Relaxed structures: Fm-3m Ag(100) on P-42m AgIn5Se8(001)

8 cells of Ag(100) on 2 of AgIn5Se8(001), with [011] along [010]; the film is strained by +0.6% and +0.6% in the plane and −0.9% along its normal. The learned potential PET-MAD placed the film on the substrate, for up to three pairs of terminations. DFT then relaxed up to 6 Å on each side of the interface, with the rest of the substrate held and the rest of the film rigid, and the same atoms of each slab alone.

The interface (Ag52In20Se32), relaxed in r2SCAN+rVV10:
104
Lattice="0 5.8092 0 -11.6184 0 0 0 0 48" pbc="T T F"
Ag -0.003 0.003 7.206
Se -7.252 1.457 7.344
Se -4.375 4.37 7.338
Se -1.731 1.735 7.403
Se -9.887 4.085 7.402
In -5.807 2.91 8.845
In -8.605 0.021 8.901
In -11.617 2.909 8.947
In -3.013 5.795 8.898
Se -10.284 1.287 10.576
Se -4.516 1.35 10.598
Se -7.105 4.465 10.6
Se -1.339 4.527 10.576
In -8.714 2.905 11.91
In -2.905 2.905 11.91
Se -7.115 1.306 13.217
Se -1.306 1.306 13.217
Se -10.313 4.504 13.217
Se -4.504 4.504 13.217
In -8.714 0 14.898
In -2.905 0 14.898
In -5.809 2.905 14.898
In 0 2.905 14.898
Se -10.017 1.601 16.413
Se -4.208 1.601 16.413
Se -7.41 4.208 16.413
Se -1.601 4.208 16.413
Ag -5.809 0 17.776
Ag 0 0 17.776
Se -7.41 1.601 19.14
Se -1.601 1.601 19.14
Se -10.017 4.208 19.14
Se -4.208 4.208 19.14
In -8.714 0 20.655
In -2.905 0 20.655
In -5.809 2.905 20.655
In 0 2.905 20.655
Se -10.313 1.306 22.336
Se -4.504 1.306 22.336
Se -7.115 4.504 22.336
Se -1.306 4.504 22.336
In -8.714 2.905 23.643
In -2.905 2.905 23.643
Se -7.169 1.263 24.981
Se -1.284 1.37 25.013
Se -10.312 4.468 25.011
Se -4.478 4.512 24.974
In -2.857 0.013 26.648
In -5.854 2.894 26.575
In -8.81 0.066 26.702
In -0.02 2.958 26.757
Se -4.244 1.615 28.165
Se -7.492 4.157 28.153
Se -1.474 4.409 28.329
Se -10.238 1.454 28.359
Ag -5.068 4.972 28.963
Ag -0.588 0.39 30.626
Ag -9.302 3.292 30.659
Ag -0.589 3.276 30.735
Ag -3.499 3.355 30.664
Ag -9.3 0.374 30.764
Ag -3.473 0.459 30.802
Ag -6.411 3.356 30.809
Ag -6.468 0.518 30.878
Ag -10.784 1.855 32.715
Ag -2.035 1.88 32.714
Ag -10.772 4.752 32.706
Ag -4.934 4.8 32.748
Ag -2.029 4.783 32.731
Ag -7.9 1.913 32.772
Ag -4.934 1.925 32.781
Ag -7.904 4.782 32.769
Ag -9.332 0.431 34.767
Ag -6.416 0.44 34.757
Ag -3.494 0.437 34.76
Ag -0.598 0.425 34.758
Ag -9.339 3.332 34.775
Ag -3.489 3.349 34.764
Ag -0.599 3.325 34.762
Ag -6.415 3.352 34.769
Ag -10.77 1.887 36.779
Ag -7.865 1.887 36.779
Ag -4.96 1.887 36.779
Ag -2.056 1.887 36.779
Ag -10.77 4.791 36.779
Ag -7.865 4.791 36.779
Ag -4.96 4.791 36.779
Ag -2.056 4.791 36.779
Ag -9.321 0.432 38.81
Ag -6.416 0.432 38.81
Ag -3.512 0.432 38.81
Ag -0.607 0.432 38.81
Ag -9.321 3.336 38.81
Ag -6.416 3.336 38.81
Ag -3.512 3.336 38.81
Ag -0.607 3.336 38.81
Ag -10.774 1.886 40.799
Ag -7.869 1.886 40.799
Ag -4.965 1.886 40.799
Ag -2.06 1.886 40.799
Ag -10.774 4.791 40.799
Ag -7.869 4.791 40.799
Ag -4.965 4.791 40.799
Ag -2.06 4.791 40.799

The strained slab of Fm-3m Ag(100) alone (Ag48), relaxed in r2SCAN+rVV10:
48
Lattice="0 5.8092 0 -11.6184 0 0 0 0 24" pbc="T T F"
Ag -9.326 0.44 6.969
Ag -6.422 0.44 6.969
Ag -3.517 0.44 6.969
Ag -0.612 0.44 6.969
Ag -9.326 3.345 6.969
Ag -6.422 3.345 6.969
Ag -3.517 3.345 6.969
Ag -0.612 3.345 6.969
Ag -10.778 1.891 8.959
Ag -7.873 1.891 8.959
Ag -4.968 1.891 8.959
Ag -2.064 1.891 8.959
Ag -10.778 4.795 8.959
Ag -7.873 4.795 8.959
Ag -4.968 4.795 8.959
Ag -2.064 4.795 8.959
Ag -9.324 0.438 10.989
Ag -6.42 0.438 10.989
Ag -3.515 0.438 10.989
Ag -0.61 0.438 10.989
Ag -9.324 3.343 10.989
Ag -6.42 3.343 10.989
Ag -3.515 3.343 10.989
Ag -0.61 3.343 10.989
Ag -10.775 1.891 13.011
Ag -7.87 1.891 13.011
Ag -4.965 1.891 13.011
Ag -2.061 1.891 13.011
Ag -10.775 4.795 13.011
Ag -7.87 4.795 13.011
Ag -4.965 4.795 13.011
Ag -2.061 4.795 13.011
Ag -9.326 0.436 15.042
Ag -6.421 0.436 15.042
Ag -3.517 0.436 15.042
Ag -0.612 0.436 15.042
Ag -9.326 3.341 15.042
Ag -6.421 3.341 15.042
Ag -3.517 3.341 15.042
Ag -0.612 3.341 15.042
Ag -10.779 1.89 17.031
Ag -7.874 1.89 17.031
Ag -4.97 1.89 17.031
Ag -2.065 1.89 17.031
Ag -10.779 4.795 17.031
Ag -7.874 4.795 17.031
Ag -4.97 4.795 17.031
Ag -2.065 4.795 17.031
